Relaxed surfaces of CoSb3 (Im-3)

Miller indices refer to the conventional cell with roughly a = 9.0 Å. A slab's termination, or an adsorbate's site, needn't be the most stable one. Unless it was free, the lattice is the bulk crystal's, which may come from another functional.

A (100) slab with H added as an adsorbate (8 Co, 1 H and 24 Sb atoms), relaxed in RPBE with the first 18 atoms held:
33
Lattice="9.1877 0 0 0 9.1877 0 0 0 23.4677" pbc="T T F"
Sb 6.776 3.102 5.74
Sb 6.776 6.085 5.74
Sb 3.088 0 7.381
Sb 6.087 0 7.468
Sb 4.572 3.173 7.604
Sb 4.572 6.015 7.604
Co 6.912 2.3 8.198
Co 6.912 6.888 8.198
Co 2.369 2.24 8.276
Co 2.369 6.948 8.276
Sb 0.037 1.475 8.947
Sb 1.508 4.594 8.923
Sb 0.037 7.713 8.947
Sb 7.711 4.594 9.007
Sb 6.051 1.505 10.443
Sb 6.051 7.683 10.443
Sb 3.136 1.505 10.525
Sb 3.136 7.683 10.525
Sb 1.483 4.618 11.91
Sb 9.145 1.459 11.982
Sb 7.687 4.599 12.039
Sb 9.164 7.702 12.035
Co 6.83 2.243 12.68
Co 6.83 6.954 12.687
Co 2.243 2.321 12.796
Co 2.294 6.873 12.764
Sb 4.613 3.188 13.293
Sb 4.634 6.037 13.387
Sb 3.151 9.174 13.513
Sb 6.119 0.008 13.593
H 1.258 2.546 13.983
Sb 2.478 6.127 15.26
Sb 2.675 3.107 15.366

A (100) slab with H added as an adsorbate (8 Co, 1 H and 24 Sb atoms), relaxed in RPBE with the first 18 atoms held:
33
Lattice="9.1877 0 0 0 9.1877 0 0 0 23.4677" pbc="T T F"
Sb 6.776 3.102 5.74
Sb 6.776 6.085 5.74
Sb 3.088 0 7.381
Sb 6.087 0 7.468
Sb 4.572 3.173 7.604
Sb 4.572 6.015 7.604
Co 6.912 2.3 8.198
Co 6.912 6.888 8.198
Co 2.369 2.24 8.276
Co 2.369 6.948 8.276
Sb 0.037 1.475 8.947
Sb 1.508 4.594 8.923
Sb 0.037 7.713 8.947
Sb 7.711 4.594 9.007
Sb 6.051 1.505 10.443
Sb 6.051 7.683 10.443
Sb 3.136 1.505 10.525
Sb 3.136 7.683 10.525
Sb 9.158 1.477 12.027
Sb 1.489 4.601 11.962
Sb 7.68 4.595 12.029
Sb 9.159 7.712 12.042
Co 6.827 2.246 12.697
Co 2.287 2.307 12.776
Co 2.278 6.889 12.762
Co 6.857 6.928 12.768
Sb 4.633 3.184 13.388
Sb 4.617 6.02 13.382
Sb 3.092 0 13.506
Sb 6.084 0.012 13.56
H 7.528 6.579 14.064
Sb 2.423 3.096 15.238
Sb 2.418 6.094 15.232

A (100) slab with H added as an adsorbate (8 Co, 1 H and 24 Sb atoms), relaxed in RPBE with the first 18 atoms held:
33
Lattice="9.1877 0 0 0 9.1877 0 0 0 23.4677" pbc="T T F"
Sb 6.776 3.102 5.74
Sb 6.776 6.085 5.74
Sb 3.088 0 7.381
Sb 6.087 0 7.468
Sb 4.572 3.173 7.604
Sb 4.572 6.015 7.604
Co 6.912 2.3 8.198
Co 6.912 6.888 8.198
Co 2.369 2.24 8.276
Co 2.369 6.948 8.276
Sb 0.037 1.475 8.947
Sb 1.508 4.594 8.923
Sb 0.037 7.713 8.947
Sb 7.711 4.594 9.007
Sb 6.051 1.505 10.443
Sb 6.051 7.683 10.443
Sb 3.136 1.505 10.525
Sb 3.136 7.683 10.525
Sb 1.482 4.638 11.927
Sb 9.153 1.51 12.025
Sb 7.669 4.619 12.047
Sb 9.15 7.744 12.029
Co 6.797 2.277 12.679
Co 6.823 6.973 12.702
Co 2.304 2.331 12.778
Co 2.276 6.919 12.777
Sb 4.573 3.203 13.187
Sb 3.112 0.027 13.493
Sb 4.623 6.033 13.454
Sb 6.098 0.037 13.584
Sb 1.824 3.217 15.194
Sb 2.429 6.127 15.262
H 3.277 2.819 16.081

A (100) slab with OH added as an adsorbate (8 Co, 1 H, 1 O and 24 Sb atoms), relaxed in RPBE with the first 18 atoms held:
34
Lattice="9.1877 0 0 0 9.1877 0 0 0 23.4677" pbc="T T F"
Sb 6.776 3.102 5.74
Sb 6.776 6.085 5.74
Sb 3.088 0 7.381
Sb 6.087 0 7.468
Sb 4.572 3.173 7.604
Sb 4.572 6.015 7.604
Co 6.912 2.3 8.198
Co 6.912 6.888 8.198
Co 2.369 2.24 8.276
Co 2.369 6.948 8.276
Sb 0.037 1.475 8.947
Sb 1.508 4.594 8.923
Sb 0.037 7.713 8.947
Sb 7.711 4.594 9.007
Sb 6.051 1.505 10.443
Sb 6.051 7.683 10.443
Sb 3.136 1.505 10.525
Sb 3.136 7.683 10.525
Sb 1.481 4.622 11.932
Sb 9.161 1.486 12.028
Sb 9.144 7.724 12.036
Sb 7.669 4.599 12.052
Co 6.82 2.255 12.687
Co 6.808 6.946 12.705
Co 2.299 2.338 12.816
Co 2.273 6.906 12.752
Sb 4.603 3.148 13.303
Sb 4.585 6.009 13.448
Sb 3.126 0.01 13.485
Sb 6.101 0.016 13.584
Sb 1.948 3.173 15.186
Sb 2.339 6.127 15.244
O 4.131 2.909 15.557
H 4.469 3.676 16.061

A (100) slab with OH added as an adsorbate (8 Co, 1 H, 1 O and 24 Sb atoms), relaxed in RPBE with the first 18 atoms held:
34
Lattice="9.1877 0 0 0 9.1877 0 0 0 23.4677" pbc="T T F"
Sb 6.776 3.102 5.74
Sb 6.776 6.085 5.74
Sb 3.088 0 7.381
Sb 6.087 0 7.468
Sb 4.572 3.173 7.604
Sb 4.572 6.015 7.604
Co 6.912 2.3 8.198
Co 6.912 6.888 8.198
Co 2.369 2.24 8.276
Co 2.369 6.948 8.276
Sb 0.037 1.475 8.947
Sb 1.508 4.594 8.923
Sb 0.037 7.713 8.947
Sb 7.711 4.594 9.007
Sb 6.051 1.505 10.443
Sb 6.051 7.683 10.443
Sb 3.136 1.505 10.525
Sb 3.136 7.683 10.525
Sb 1.49 4.637 11.936
Sb 9.157 1.501 12.028
Sb 9.152 7.74 12.029
Sb 7.675 4.612 12.055
Co 6.804 2.267 12.677
Co 6.824 6.967 12.703
Co 2.303 2.332 12.826
Co 2.278 6.924 12.759
Sb 4.589 3.181 13.19
Sb 4.614 6.008 13.428
Sb 3.109 0.018 13.512
Sb 6.101 0.025 13.589
Sb 1.66 3.244 15.135
Sb 2.423 6.156 15.254
O 3.24 2.519 16.243
H 3.212 2.907 17.135

A (100) slab with OH added as an adsorbate (8 Co, 1 H, 1 O and 24 Sb atoms), relaxed in RPBE with the first 18 atoms held:
34
Lattice="9.1877 0 0 0 9.1877 0 0 0 23.4677" pbc="T T F"
Sb 6.776 3.102 5.74
Sb 6.776 6.085 5.74
Sb 3.088 0 7.381
Sb 6.087 0 7.468
Sb 4.572 3.173 7.604
Sb 4.572 6.015 7.604
Co 6.912 2.3 8.198
Co 6.912 6.888 8.198
Co 2.369 2.24 8.276
Co 2.369 6.948 8.276
Sb 0.037 1.475 8.947
Sb 1.508 4.594 8.923
Sb 0.037 7.713 8.947
Sb 7.711 4.594 9.007
Sb 6.051 1.505 10.443
Sb 6.051 7.683 10.443
Sb 3.136 1.505 10.525
Sb 3.136 7.683 10.525
Sb 9.167 1.476 12.028
Sb 1.498 4.598 11.955
Sb 9.168 7.719 12.033
Sb 7.692 4.599 12.051
Co 6.834 2.239 12.688
Co 6.832 6.957 12.692
Co 2.294 2.295 12.77
Co 2.295 6.897 12.785
Sb 4.621 3.178 13.319
Sb 4.62 6.02 13.337
Sb 6.102 0.005 13.531
Sb 3.012 0.003 13.676
Sb 2.291 3.179 15.17
Sb 2.262 6.062 15.195
O 2.885 9.011 15.703
H 2.924 0.706 16.122

A (100) slab (8 Co and 24 Sb atoms), relaxed in RPBE with the first 18 atoms held:
32
Lattice="9.1877 0 0 0 9.1877 0 0 0 23.4677" pbc="T T F"
Sb 6.776 3.102 5.74
Sb 6.776 6.085 5.74
Sb 3.088 0 7.381
Sb 6.087 0 7.468
Sb 4.572 3.173 7.604
Sb 4.572 6.015 7.604
Co 6.912 2.3 8.198
Co 6.912 6.888 8.198
Co 2.369 2.24 8.276
Co 2.369 6.948 8.276
Sb 0.037 1.475 8.947
Sb 1.508 4.594 8.923
Sb 0.037 7.713 8.947
Sb 7.711 4.594 9.007
Sb 6.051 1.505 10.443
Sb 6.051 7.683 10.443
Sb 3.136 1.505 10.525
Sb 3.136 7.683 10.525
Sb 9.154 1.475 12.023
Sb 1.48 4.594 11.955
Sb 7.678 4.594 12.042
Sb 9.153 7.711 12.024
Co 6.82 2.238 12.692
Co 6.819 6.949 12.692
Co 2.279 2.301 12.771
Co 2.279 6.886 12.771
Sb 4.618 3.175 13.363
Sb 4.618 6.015 13.363
Sb 3.095 0 13.507
Sb 6.094 0 13.576
Sb 2.417 3.105 15.232
Sb 2.418 6.084 15.234
